Relaxed structures from a DFT study of O at the (10-12)[1-210] symmetric tilt grain boundary in hcp Ti

They can include metastable forms and reference structures, such as a clean host or a free molecule. Learned potentials proposed many of the starting structures, and made any amorphous part.

A periodic cell (OTi128), relaxed in r2SCAN with the first 16 atoms held:
129
Lattice="5.8714 6.8825 0 -5.8714 6.8825 0 0 0 27.309" pbc="T T T"
Ti 0 0.95 0
Ti -2.935 5.007 0
Ti 0 5.007 0
Ti 2.935 5.007 0
Ti -2.936 7.833 0
Ti 0 7.833 0
Ti 2.936 7.833 0
Ti 0 11.89 0
Ti -1.467 2.906 1.408
Ti 1.468 2.907 1.408
Ti -1.468 9.789 1.408
Ti 1.468 9.789 1.408
Ti -1.467 2.906 25.901
Ti 1.468 2.907 25.901
Ti -1.468 9.789 25.901
Ti 1.468 9.789 25.901
Ti -4.403 6.663 2.018
Ti -1.468 6.663 2.017
Ti 1.468 6.665 2.021
Ti 4.405 6.665 2.021
Ti -2.935 4.56 3.188
Ti -0.003 4.559 3.176
Ti 2.936 4.556 3.172
Ti 0.004 11.441 3.176
Ti -0.004 1.747 3.615
Ti -2.936 8.629 3.616
Ti 0.003 8.63 3.615
Ti 2.936 8.631 3.618
Ti -4.414 6.473 4.818
Ti -1.458 6.473 4.817
Ti 1.476 6.473 4.825
Ti 4.395 6.473 4.826
Ti -1.466 3.57 5.412
Ti 1.468 3.575 5.396
Ti -1.467 10.458 5.396
Ti 1.467 10.453 5.412
Ti -0.002 1.411 6.562
Ti -2.934 8.299 6.581
Ti 0.004 8.294 6.562
Ti 2.937 8.287 6.559
Ti -2.935 5.495 7.043
Ti 0.005 5.484 7.072
Ti 2.935 5.468 7.086
Ti -0.005 12.367 7.073
Ti 1.437 3.307 8.236
Ti -1.438 10.189 8.235
Ti -1.489 3.332 8.251
Ti 1.488 10.215 8.25
Ti -4.405 7.3 8.796
Ti -1.465 7.301 8.797
Ti 1.471 7.297 8.813
Ti 4.402 7.296 8.813
Ti -2.935 5.108 10.092
Ti 0.033 5.116 10.061
Ti 2.936 5.149 10.052
Ti -0.032 11.998 10.061
O -2.935 7.173 10.246
Ti -0.022 2.318 10.443
Ti -2.935 9.222 10.397
Ti 0.021 9.201 10.443
Ti 2.935 9.178 10.473
Ti 1.457 7.084 11.645
Ti 4.414 7.083 11.646
Ti -4.399 7.093 11.691
Ti -1.473 7.093 11.692
Ti -1.445 3.941 12.247
Ti 1.479 3.909 12.245
Ti -1.478 10.792 12.246
Ti 1.446 10.824 12.246
Ti -0.019 1.827 13.686
Ti -2.937 5.87 13.658
Ti 0.026 5.879 13.673
Ti 2.935 5.884 13.65
Ti -2.935 8.698 13.699
Ti 0.022 8.71 13.686
Ti 2.938 8.724 13.677
Ti -0.025 12.761 13.673
Ti -1.464 3.93 15.086
Ti 1.475 3.928 15.078
Ti -1.473 10.81 15.079
Ti 1.465 10.812 15.086
Ti -4.404 7.041 15.687
Ti -1.468 7.041 15.686
Ti 1.477 7.056 15.698
Ti 4.394 7.056 15.698
Ti 0.006 2.277 16.849
Ti -2.936 9.155 16.847
Ti -0.007 9.159 16.848
Ti 2.936 9.164 16.845
Ti -2.935 5.099 17.295
Ti 0.004 5.098 17.291
Ti 2.936 5.094 17.295
Ti -0.002 11.98 17.291
Ti -4.404 7.255 18.497
Ti -1.466 7.255 18.496
Ti 1.47 7.255 18.5
Ti 4.403 7.255 18.499
Ti -1.467 3.28 19.074
Ti 1.468 3.277 19.077
Ti -1.468 10.16 19.077
Ti 1.467 10.162 19.074
Ti -2.936 5.438 20.234
Ti -0.001 5.438 20.233
Ti 2.936 5.439 20.234
Ti 0 12.321 20.233
Ti 0.001 1.379 20.751
Ti -2.935 8.261 20.751
Ti 0 8.261 20.751
Ti 2.937 8.263 20.751
Ti -1.466 3.538 21.906
Ti 1.469 3.537 21.908
Ti -1.467 10.42 21.908
Ti 1.468 10.42 21.906
Ti -4.404 6.449 22.486
Ti -1.468 6.448 22.486
Ti 1.468 6.449 22.486
Ti 4.404 6.449 22.486
Ti 0 1.723 23.697
Ti -2.936 8.605 23.698
Ti 0 8.605 23.697
Ti 2.936 8.605 23.697
Ti -2.935 4.541 24.128
Ti 0.001 4.542 24.129
Ti 2.937 4.542 24.129
Ti 0.001 11.424 24.129
Ti -4.403 6.644 25.292
Ti -1.467 6.644 25.292
Ti 1.468 6.645 25.291
Ti 4.404 6.645 25.291

A slab (OTi128, net moment 20 μB), relaxed in r2SCAN with the first 16 atoms held:
129
Lattice="5.8714 6.8825 0 -5.8714 6.8825 0 0 0 39.01" pbc="T T F"
Ti -1.47 2.896 18.949
Ti 1.465 2.897 18.949
Ti -1.471 9.779 18.949
Ti 1.465 9.779 18.949
Ti -0.003 0.941 20.361
Ti -2.938 4.997 20.359
Ti -0.003 4.998 20.359
Ti 2.932 4.997 20.359
Ti -2.939 7.824 20.361
Ti -0.003 7.824 20.361
Ti 2.933 7.824 20.361
Ti -0.003 11.88 20.359
Ti -1.47 2.897 21.766
Ti 1.465 2.898 21.766
Ti -1.471 9.78 21.766
Ti 1.465 9.78 21.766
O -4.407 7.557 6.448
Ti -0.007 5.892 6.496
Ti 2.936 5.894 6.495
Ti -2.957 6.03 6.519
Ti 0.016 12.912 6.519
Ti 0.002 2.014 7.002
Ti -0.018 8.789 6.983
Ti 2.947 8.79 6.983
Ti -2.944 8.896 7.002
Ti 1.465 11.05 8.144
Ti -1.484 4.199 8.189
Ti 1.466 4.193 8.169
Ti -1.458 11.082 8.189
Ti -4.407 7.001 8.616
Ti -1.444 7.008 8.617
Ti 1.465 6.999 8.599
Ti 4.374 7.009 8.617
Ti 0 2.294 9.824
Ti -2.941 9.176 9.825
Ti -0.002 9.193 9.798
Ti 2.932 9.194 9.798
Ti -0.007 5.138 10.405
Ti 2.936 5.137 10.405
Ti -2.957 5.158 10.39
Ti 0.014 12.041 10.39
Ti -1.462 7.344 11.538
Ti 1.465 7.335 11.514
Ti 4.391 7.344 11.538
Ti -4.407 7.352 11.53
Ti -1.47 3.28 12.091
Ti 1.465 3.282 12.098
Ti -1.472 10.162 12.091
Ti 1.465 10.15 12.092
Ti -2.941 5.456 13.252
Ti -0.002 5.463 13.258
Ti 2.932 5.464 13.258
Ti 0.001 12.338 13.251
Ti -0.008 1.4 13.802
Ti -2.934 8.282 13.802
Ti 0.003 8.287 13.802
Ti 2.926 8.288 13.802
Ti -1.47 3.566 14.948
Ti 1.465 3.561 14.948
Ti -1.472 10.448 14.948
Ti 1.465 10.451 14.949
Ti 1.465 6.449 15.528
Ti -4.406 6.454 15.52
Ti -1.473 6.451 15.521
Ti 4.404 6.451 15.521
Ti -0.003 1.731 16.732
Ti -2.938 8.614 16.732
Ti -0.002 8.613 16.732
Ti 2.933 8.613 16.732
Ti -2.938 4.548 17.186
Ti -0.003 4.549 17.184
Ti 2.932 4.549 17.184
Ti -0.005 11.431 17.186
Ti -4.407 6.653 18.331
Ti -1.471 6.653 18.331
Ti 1.465 6.653 18.334
Ti 4.4 6.653 18.331
Ti -4.407 6.649 22.388
Ti -1.471 6.649 22.388
Ti 1.465 6.649 22.388
Ti 4.4 6.649 22.388
Ti -2.939 4.544 23.536
Ti -0.003 4.545 23.536
Ti 2.933 4.544 23.536
Ti -0.003 11.427 23.536
Ti -0.003 1.73 23.983
Ti -2.938 8.613 23.983
Ti -0.002 8.613 23.983
Ti 2.933 8.613 23.983
Ti -4.406 6.449 25.195
Ti -1.47 6.449 25.195
Ti 1.465 6.449 25.195
Ti 4.401 6.449 25.195
Ti -1.471 3.556 25.775
Ti 1.465 3.556 25.776
Ti -1.471 10.438 25.776
Ti 1.465 10.438 25.776
Ti -0.003 1.389 26.921
Ti -2.939 8.271 26.921
Ti -0.003 8.272 26.921
Ti 2.933 8.271 26.921
Ti -2.939 5.473 27.462
Ti -0.003 5.473 27.462
Ti 2.933 5.473 27.462
Ti -0.003 12.355 27.462
Ti -1.471 3.269 28.606
Ti 1.466 3.269 28.606
Ti -1.471 10.151 28.606
Ti 1.466 10.151 28.606
Ti -4.407 7.307 29.204
Ti -1.471 7.307 29.204
Ti 1.465 7.307 29.204
Ti 4.4 7.307 29.204
Ti -2.939 5.122 30.384
Ti -0.003 5.122 30.386
Ti 2.933 5.122 30.384
Ti -0.003 12.005 30.386
Ti -0.003 2.33 30.839
Ti -2.938 9.212 30.842
Ti -0.003 9.212 30.839
Ti 2.933 9.212 30.842
Ti -4.406 6.952 32.001
Ti -1.47 6.952 32.001
Ti 1.466 6.952 32.001
Ti 4.401 6.952 32.001
Ti -1.472 4.095 32.511
Ti 1.466 4.095 32.511
Ti -1.472 10.978 32.511
Ti 1.466 10.978 32.511

A slab (OTi128, net moment 18.8 μB), relaxed in r2SCAN with the first 16 atoms held:
129
Lattice="5.8714 6.8825 0 -5.8714 6.8825 0 0 0 39.01" pbc="T T F"
Ti -1.47 2.896 18.949
Ti 1.465 2.897 18.949
Ti -1.471 9.779 18.949
Ti 1.465 9.779 18.949
Ti -0.003 0.941 20.361
Ti -2.938 4.997 20.359
Ti -0.003 4.998 20.359
Ti 2.932 4.997 20.359
Ti -2.939 7.824 20.361
Ti -0.003 7.824 20.361
Ti 2.933 7.824 20.361
Ti -0.003 11.88 20.359
Ti -1.47 2.897 21.766
Ti 1.465 2.898 21.766
Ti -1.471 9.78 21.766
Ti 1.465 9.78 21.766
Ti -2.939 5.988 6.495
Ti -0.002 5.989 6.495
Ti 2.934 5.981 6.494
Ti -0.003 12.864 6.494
Ti -0.002 1.952 7.003
Ti -2.938 8.84 7.005
Ti -0.003 8.841 7.005
Ti 2.933 8.835 7.003
Ti -1.471 4.214 8.156
Ti 1.463 4.215 8.158
Ti -1.471 11.098 8.16
Ti 1.466 11.097 8.158
Ti -4.408 7.01 8.621
Ti -1.471 7.009 8.622
Ti 1.467 7.01 8.621
Ti 4.401 7.01 8.621
Ti -0.003 2.316 9.807
Ti -2.939 9.197 9.808
Ti -0.003 9.198 9.808
Ti 2.933 9.198 9.807
Ti -2.938 5.145 10.395
Ti -0.004 5.146 10.394
Ti 2.932 5.145 10.396
Ti -0.002 12.027 10.396
Ti -4.407 7.348 11.526
Ti -1.471 7.348 11.526
Ti 1.465 7.348 11.526
Ti 4.401 7.347 11.525
Ti -1.471 3.276 12.096
Ti 1.465 3.276 12.096
Ti -1.47 10.159 12.096
Ti 1.465 10.159 12.096
Ti -2.938 5.462 13.252
Ti -0.002 5.462 13.252
Ti 2.933 5.462 13.253
Ti -0.003 12.345 13.253
Ti -0.003 1.402 13.802
Ti -2.939 8.284 13.801
Ti -0.003 8.284 13.801
Ti 2.933 8.284 13.801
Ti -1.47 3.567 14.947
Ti 1.465 3.567 14.947
Ti -1.47 10.449 14.947
Ti 1.465 10.449 14.947
Ti -4.406 6.451 15.523
Ti -1.47 6.451 15.522
Ti 1.465 6.451 15.523
Ti 4.401 6.451 15.523
Ti -0.003 1.732 16.731
Ti -2.938 8.614 16.731
Ti -0.003 8.614 16.731
Ti 2.933 8.614 16.731
Ti -2.939 4.549 17.185
Ti -0.003 4.549 17.186
Ti 2.933 4.549 17.185
Ti -0.003 11.432 17.185
Ti -4.407 6.654 18.331
Ti -1.471 6.654 18.332
Ti 1.465 6.654 18.332
Ti 4.401 6.654 18.332
Ti -1.471 6.65 22.389
Ti 1.465 6.65 22.389
Ti -4.405 6.654 22.388
Ti 4.399 6.654 22.388
Ti -2.93 4.547 23.536
Ti -0.003 4.548 23.549
Ti 2.924 4.547 23.535
Ti -0.003 11.427 23.511
Ti -0.003 1.737 23.977
Ti -2.946 8.615 23.989
Ti -0.003 8.607 23.982
Ti 2.941 8.615 23.989
Ti -4.418 6.449 25.193
Ti -1.476 6.448 25.201
Ti 1.471 6.448 25.201
Ti 4.412 6.45 25.193
Ti -1.479 3.56 25.796
Ti 1.472 3.561 25.796
Ti -1.461 10.446 25.751
Ti 1.455 10.446 25.751
Ti -0.003 1.383 26.887
Ti -2.942 8.281 26.934
Ti -0.004 8.277 26.919
Ti 2.936 8.281 26.933
Ti -2.944 5.476 27.453
Ti -0.003 5.461 27.471
Ti 2.939 5.476 27.453
Ti -0.003 12.367 27.496
Ti -1.501 10.144 28.547
Ti 1.497 10.144 28.547
Ti -1.406 3.281 28.661
Ti 1.4 3.281 28.661
Ti -1.468 7.298 29.179
Ti 1.461 7.299 29.178
Ti -4.444 7.361 29.248
Ti 4.438 7.361 29.249
Ti -3.019 5.145 30.343
Ti 3.013 5.146 30.343
Ti -0.002 5.118 30.366
Ti -0.003 12.021 30.413
Ti -0.002 9.252 30.714
Ti -2.971 9.231 30.766
Ti 2.965 9.231 30.766
Ti -0.003 2.273 31.227
Ti -1.45 7.13 31.975
Ti 1.447 7.128 31.974
Ti -4.379 6.832 32.119
Ti 4.375 6.831 32.12
Ti -1.547 4.392 32.468
Ti 1.541 4.39 32.468
Ti -1.472 10.794 32.476
Ti 1.465 10.795 32.477
O -0.002 0.982 32.702

A slab (OTi128, net moment 20.4 μB), relaxed in r2SCAN with the first 16 atoms held:
129
Lattice="5.8714 6.8825 0 -5.8714 6.8825 0 0 0 39.01" pbc="T T F"
Ti -1.47 2.896 18.949
Ti 1.465 2.897 18.949
Ti -1.471 9.779 18.949
Ti 1.465 9.779 18.949
Ti -0.003 0.941 20.361
Ti -2.938 4.997 20.359
Ti -0.003 4.998 20.359
Ti 2.932 4.997 20.359
Ti -2.939 7.824 20.361
Ti -0.003 7.824 20.361
Ti 2.933 7.824 20.361
Ti -0.003 11.88 20.359
Ti -1.47 2.897 21.766
Ti 1.465 2.898 21.766
Ti -1.471 9.78 21.766
Ti 1.465 9.78 21.766
Ti -0.002 5.973 6.427
Ti -2.959 6.089 6.521
Ti 2.953 6.086 6.522
Ti -0.003 12.868 6.454
O -0.003 4.027 6.75
Ti -0.004 1.989 6.909
Ti -2.858 8.836 7.048
Ti 2.856 8.835 7.048
Ti -0.002 8.855 6.986
Ti -1.489 4.19 8.087
Ti 1.482 4.19 8.087
Ti -1.447 11.136 8.163
Ti 1.442 11.136 8.162
Ti -1.442 6.986 8.625
Ti 1.437 6.986 8.625
Ti -4.442 7.051 8.607
Ti 4.436 7.051 8.608
Ti -0.003 2.32 9.844
Ti -2.93 9.201 9.835
Ti -0.003 9.211 9.78
Ti 2.925 9.201 9.835
Ti -0.003 5.106 10.37
Ti -2.933 5.155 10.38
Ti 2.928 5.155 10.38
Ti -0.003 12.032 10.41
Ti -4.401 7.349 11.522
Ti -1.456 7.335 11.522
Ti 1.45 7.335 11.522
Ti 4.395 7.349 11.522
Ti -1.475 3.28 12.113
Ti 1.47 3.279 12.113
Ti -1.461 10.16 12.092
Ti 1.456 10.16 12.092
Ti -2.944 5.467 13.25
Ti -0.002 5.467 13.25
Ti 2.939 5.467 13.25
Ti -0.002 12.343 13.262
Ti -0.003 1.399 13.795
Ti -2.939 8.284 13.798
Ti -0.003 8.281 13.806
Ti 2.933 8.284 13.798
Ti -1.475 10.448 14.942
Ti 1.47 10.448 14.942
Ti -1.469 3.565 14.952
Ti 1.463 3.565 14.951
Ti -4.404 6.452 15.524
Ti -1.47 6.451 15.521
Ti 1.465 6.451 15.522
Ti 4.399 6.452 15.524
Ti -0.002 1.733 16.731
Ti -2.936 8.614 16.731
Ti -0.002 8.613 16.734
Ti 2.931 8.614 16.731
Ti -2.94 4.548 17.186
Ti -0.003 4.55 17.188
Ti 2.934 4.548 17.186
Ti -0.003 11.429 17.179
Ti -4.408 6.652 18.332
Ti -1.472 6.654 18.331
Ti 1.466 6.654 18.331
Ti 4.402 6.652 18.332
Ti -4.407 6.649 22.388
Ti -1.471 6.649 22.388
Ti 1.465 6.649 22.388
Ti 4.4 6.649 22.388
Ti -2.939 4.544 23.536
Ti -0.003 4.545 23.536
Ti 2.933 4.544 23.536
Ti -0.003 11.427 23.536
Ti -0.002 1.73 23.983
Ti -2.938 8.613 23.983
Ti -0.003 8.613 23.983
Ti 2.933 8.613 23.983
Ti -4.406 6.449 25.195
Ti -1.47 6.449 25.195
Ti 1.465 6.449 25.195
Ti 4.401 6.449 25.195
Ti -1.471 3.556 25.776
Ti 1.465 3.556 25.776
Ti -1.471 10.438 25.776
Ti 1.465 10.438 25.776
Ti -0.003 1.389 26.921
Ti -2.939 8.271 26.921
Ti -0.003 8.272 26.921
Ti 2.933 8.271 26.921
Ti -2.939 5.473 27.462
Ti -0.003 5.473 27.462
Ti 2.933 5.473 27.462
Ti -0.003 12.356 27.462
Ti -1.471 3.269 28.606
Ti 1.466 3.269 28.606
Ti -1.471 10.152 28.606
Ti 1.466 10.152 28.606
Ti -4.407 7.307 29.204
Ti -1.471 7.307 29.204
Ti 1.465 7.307 29.204
Ti 4.4 7.307 29.204
Ti -2.939 5.123 30.385
Ti -0.003 5.123 30.386
Ti 2.933 5.123 30.385
Ti -0.003 12.005 30.386
Ti -0.003 2.33 30.839
Ti -2.938 9.212 30.842
Ti -0.003 9.213 30.839
Ti 2.933 9.212 30.842
Ti -4.406 6.952 32.001
Ti -1.47 6.953 32.001
Ti 1.466 6.953 32.001
Ti 4.401 6.953 32.001
Ti -1.472 4.095 32.511
Ti 1.466 4.095 32.511
Ti -1.472 10.978 32.511
Ti 1.466 10.978 32.512
